Relaxed structures from a DFT study of interstitial O in AlN (P63mc)

They can include metastable forms, forms that only their symmetry keeps from distorting, and reference structures, such as a clean host or a free molecule. Many lattices were held, and may come from another functional. Learned potentials proposed many of the starting structures, and made any amorphous part.

A supercell with the defect (36 Al, 36 N and 1 O atoms, charge -2), relaxed in r2SCAN:
73
Lattice="-7.7678 -2.6908 -4.9789 7.7678 2.6908 -4.9789 4.6607 -8.0725 4.9789" pbc="T T T"
N -1.661 -0.962 -8.165
N 1.674 -0.959 -8.17
Al 0.003 -1.645 -7.402
N -1.557 -4.524 -5.557
N 4.651 -4.449 -5.603
N -3.107 -1.8 -5.557
N 3.096 -1.787 -5.582
N 4.67 0.89 -5.605
N 1.569 -4.508 -5.544
N -0.008 -1.945 -5.422
Al 4.665 -6.254 -5.02
Al -3.094 -3.597 -4.98
Al 3.097 -3.576 -4.98
Al -1.527 -0.882 -4.989
Al 1.509 -0.871 -5.007
Al 4.643 -0.881 -4.982
Al 6.218 1.786 -5.02
Al 1.596 -6.292 -4.945
Al 0.002 -3.677 -4.918
N 4.663 -6.14 -3.189
N -4.651 -6.302 -3.082
N -1.54 -6.292 -3.071
N 7.73 -6.288 -3.065
N -3.074 -3.605 -3.082
N 3.091 -3.573 -3.081
N 6.215 -3.551 -3.062
N -1.57 -0.905 -3.073
N 1.55 -0.899 -3.082
N 4.646 -0.906 -3.082
N 1.598 -6.301 -3.044
N 0.011 -3.644 -3.028
N 7.767 -0.84 -3.048
Al -3.102 -7.187 -2.505
Al 0.033 -7.171 -2.456
Al -4.636 -4.501 -2.512
Al -1.545 -4.503 -2.46
Al 1.574 -4.517 -2.457
Al 4.657 -4.454 -2.503
Al 7.742 -4.5 -2.459
Al -3.136 -1.798 -2.508
Al -0.005 -1.813 -2.527
Al 3.098 -1.793 -2.506
Al 6.227 -1.759 -2.478
Al 9.301 -1.766 -2.462
Al 4.651 0.888 -2.483
Al 3.232 -7.248 -2.423
Al 6.098 -7.24 -2.431
O 4.669 -8.065 -1.739
N -1.551 -9.864 -0.626
N -0.041 -7.163 -0.559
N -1.559 -4.473 -0.564
N 1.531 -4.459 -0.559
N 4.658 -4.507 -0.596
N 7.796 -4.468 -0.559
N 10.885 -4.486 -0.623
N 0.011 -1.788 -0.629
N 3.138 -1.813 -0.625
N 2.967 -7.109 -0.444
N 6.347 -7.099 -0.446
Al -0.017 -8.973 0.018
Al -1.579 -6.267 0.02
Al 4.656 -6.338 -0.027
Al 3.11 -3.598 0
Al 6.214 -3.621 0.008
Al -0.008 -3.543 0.033
Al 1.58 -0.904 -0.044
Al 1.475 -6.237 0.071
Al 7.847 -6.244 0.059
N 4.651 -6.281 1.899
N 1.502 -6.252 1.956
N 7.782 -6.26 1.952
Al 3.084 -7.17 2.457
Al 6.213 -7.171 2.455

A supercell with the defect (36 Al, 36 N and 1 O atoms, charge -2), relaxed in HSE06:
73
Lattice="-7.7678 -2.6908 -4.9789 7.7678 2.6908 -4.9789 4.6607 -8.0725 4.9789" pbc="T T T"
N -1.66 -0.961 -8.164
N 1.673 -0.958 -8.168
Al 0.003 -1.645 -7.402
N -1.557 -4.525 -5.557
N 4.651 -4.449 -5.602
N -3.107 -1.8 -5.557
N 3.096 -1.787 -5.582
N 4.671 0.89 -5.604
N 1.57 -4.509 -5.543
N -0.007 -1.946 -5.423
Al 4.665 -6.255 -5.019
Al -3.094 -3.597 -4.98
Al 3.097 -3.576 -4.98
Al -1.525 -0.881 -4.992
Al 1.508 -0.87 -5.009
Al 4.643 -0.881 -4.982
Al 6.218 1.786 -5.021
Al 1.597 -6.292 -4.945
Al 0.002 -3.677 -4.918
N 4.663 -6.141 -3.187
N -4.651 -6.302 -3.081
N -1.54 -6.292 -3.071
N 7.73 -6.288 -3.065
N -3.074 -3.605 -3.081
N 3.091 -3.573 -3.08
N 6.215 -3.552 -3.062
N -1.569 -0.904 -3.074
N 1.55 -0.899 -3.082
N 4.646 -0.906 -3.082
N 1.597 -6.301 -3.044
N 0.011 -3.644 -3.027
N 7.767 -0.841 -3.048
Al -3.102 -7.188 -2.505
Al 0.034 -7.171 -2.456
Al -4.636 -4.5 -2.512
Al -1.545 -4.503 -2.46
Al 1.574 -4.517 -2.457
Al 4.656 -4.455 -2.503
Al 7.742 -4.501 -2.459
Al -3.136 -1.798 -2.509
Al -0.005 -1.812 -2.528
Al 3.097 -1.792 -2.506
Al 6.227 -1.759 -2.479
Al 9.3 -1.765 -2.462
Al 4.651 0.888 -2.483
Al 3.232 -7.248 -2.423
Al 6.098 -7.24 -2.43
O 4.668 -8.065 -1.733
N -1.551 -9.864 -0.626
N -0.041 -7.163 -0.559
N -1.56 -4.473 -0.563
N 1.53 -4.459 -0.558
N 4.657 -4.506 -0.595
N 7.796 -4.468 -0.558
N 10.886 -4.486 -0.623
N 0.011 -1.787 -0.629
N 3.138 -1.813 -0.624
N 2.966 -7.108 -0.445
N 6.347 -7.098 -0.447
Al -0.017 -8.973 0.018
Al -1.579 -6.267 0.02
Al 4.656 -6.339 -0.029
Al 3.11 -3.598 0
Al 6.213 -3.621 0.007
Al -0.008 -3.543 0.033
Al 1.58 -0.904 -0.043
Al 1.474 -6.236 0.071
Al 7.847 -6.245 0.058
N 4.651 -6.281 1.898
N 1.502 -6.252 1.957
N 7.782 -6.26 1.952
Al 3.084 -7.171 2.456
Al 6.213 -7.171 2.454

A supercell with the defect (36 Al, 36 N and 1 O atoms, charge -2), relaxed in PBEsol:
73
Lattice="-7.7678 -2.6908 -4.9789 7.7678 2.6908 -4.9789 4.6607 -8.0725 4.9789" pbc="T T T"
N -1.647 -0.953 -8.159
N 1.661 -0.95 -8.163
Al 0.004 -1.652 -7.394
N -1.561 -4.532 -5.558
N 4.647 -4.452 -5.603
N -3.103 -1.799 -5.556
N 3.093 -1.785 -5.583
N 4.681 0.893 -5.607
N 1.571 -4.511 -5.544
N -0.008 -1.964 -5.421
Al 4.667 -6.258 -5.022
Al -3.093 -3.597 -4.981
Al 3.095 -3.574 -4.981
Al -1.517 -0.876 -5.003
Al 1.5 -0.865 -5.022
Al 4.641 -0.878 -4.983
Al 6.227 1.789 -5.023
Al 1.602 -6.292 -4.946
Al 0 -3.695 -4.913
N 4.664 -6.156 -3.183
N -4.654 -6.3 -3.082
N -1.541 -6.294 -3.071
N 7.728 -6.289 -3.067
N -3.076 -3.605 -3.082
N 3.091 -3.575 -3.081
N 6.213 -3.554 -3.061
N -1.568 -0.903 -3.082
N 1.549 -0.899 -3.091
N 4.648 -0.903 -3.082
N 1.602 -6.302 -3.044
N 0.009 -3.649 -3.023
N 7.765 -0.836 -3.048
Al -3.104 -7.191 -2.509
Al 0.034 -7.167 -2.455
Al -4.639 -4.498 -2.512
Al -1.549 -4.506 -2.458
Al 1.574 -4.518 -2.455
Al 4.655 -4.459 -2.503
Al 7.74 -4.502 -2.457
Al -3.133 -1.796 -2.514
Al -0.005 -1.813 -2.536
Al 3.096 -1.791 -2.509
Al 6.226 -1.761 -2.479
Al 9.298 -1.763 -2.461
Al 4.658 0.889 -2.48
Al 3.225 -7.243 -2.416
Al 6.108 -7.235 -2.423
O 4.67 -8.063 -1.676
N -1.549 -9.863 -0.631
N -0.048 -7.162 -0.559
N -1.562 -4.473 -0.56
N 1.526 -4.454 -0.557
N 4.655 -4.514 -0.597
N 7.8 -4.464 -0.557
N 10.889 -4.486 -0.628
N 0.014 -1.786 -0.635
N 3.137 -1.812 -0.624
N 2.948 -7.101 -0.444
N 6.367 -7.089 -0.446
Al -0.014 -8.972 0.014
Al 4.656 -6.353 -0.044
Al -1.586 -6.268 0.021
Al 3.109 -3.6 -0.001
Al 6.21 -3.629 0.007
Al -0.012 -3.539 0.032
Al 1.58 -0.902 -0.046
Al 1.459 -6.228 0.076
Al 7.866 -6.237 0.064
N 4.651 -6.283 1.889
N 7.789 -6.258 1.956
N 1.498 -6.249 1.961
Al 3.084 -7.17 2.448
Al 6.215 -7.171 2.446

A supercell with the defect (36 Al, 36 N and 1 O atoms, charge -2), relaxed in RPBE:
73
Lattice="-7.7678 -2.6908 -4.9789 7.7678 2.6908 -4.9789 4.6607 -8.0725 4.9789" pbc="T T T"
N -1.646 -0.953 -8.16
N 1.661 -0.95 -8.164
Al 0.004 -1.655 -7.394
N -1.562 -4.534 -5.558
N 4.646 -4.451 -5.603
N -3.103 -1.799 -5.555
N 3.092 -1.784 -5.584
N 4.683 0.893 -5.607
N 1.572 -4.511 -5.544
N -0.009 -1.97 -5.42
Al 4.668 -6.258 -5.024
Al -3.093 -3.597 -4.982
Al 3.095 -3.573 -4.981
Al -1.517 -0.876 -5.004
Al 1.498 -0.864 -5.024
Al 4.64 -0.878 -4.984
Al 6.228 1.789 -5.024
Al 1.603 -6.292 -4.946
Al -0.001 -3.699 -4.912
N 4.664 -6.156 -3.184
N -4.654 -6.3 -3.082
N -1.541 -6.294 -3.071
N 7.729 -6.289 -3.067
N -3.076 -3.605 -3.082
N 3.09 -3.574 -3.081
N 6.212 -3.554 -3.06
N -1.568 -0.903 -3.082
N 1.549 -0.899 -3.091
N 4.647 -0.903 -3.082
N 1.602 -6.302 -3.044
N 0.009 -3.65 -3.022
N 7.764 -0.837 -3.048
Al -3.104 -7.191 -2.51
Al 0.034 -7.166 -2.455
Al -4.64 -4.498 -2.512
Al -1.55 -4.507 -2.457
Al 1.574 -4.517 -2.455
Al 4.654 -4.459 -2.503
Al 7.74 -4.502 -2.457
Al -3.133 -1.796 -2.514
Al -0.005 -1.813 -2.538
Al 3.096 -1.79 -2.509
Al 6.225 -1.761 -2.479
Al 9.298 -1.762 -2.461
Al 4.659 0.889 -2.48
Al 3.223 -7.242 -2.416
Al 6.111 -7.233 -2.424
O 4.671 -8.062 -1.667
N -1.548 -9.863 -0.632
N -0.05 -7.161 -0.559
N -1.563 -4.473 -0.56
N 1.525 -4.453 -0.557
N 4.654 -4.515 -0.597
N 7.801 -4.463 -0.557
N 10.89 -4.486 -0.629
N 0.015 -1.785 -0.635
N 3.138 -1.813 -0.624
N 2.943 -7.099 -0.443
N 6.372 -7.085 -0.444
Al -0.014 -8.972 0.013
Al 4.656 -6.354 -0.045
Al -1.587 -6.268 0.021
Al 3.109 -3.6 -0.002
Al 6.21 -3.631 0.006
Al -0.013 -3.539 0.031
Al 1.58 -0.902 -0.047
Al 1.456 -6.226 0.077
Al 7.871 -6.235 0.066
N 4.651 -6.283 1.889
N 7.79 -6.257 1.958
N 1.497 -6.249 1.962
Al 3.083 -7.17 2.447
Al 6.216 -7.171 2.444
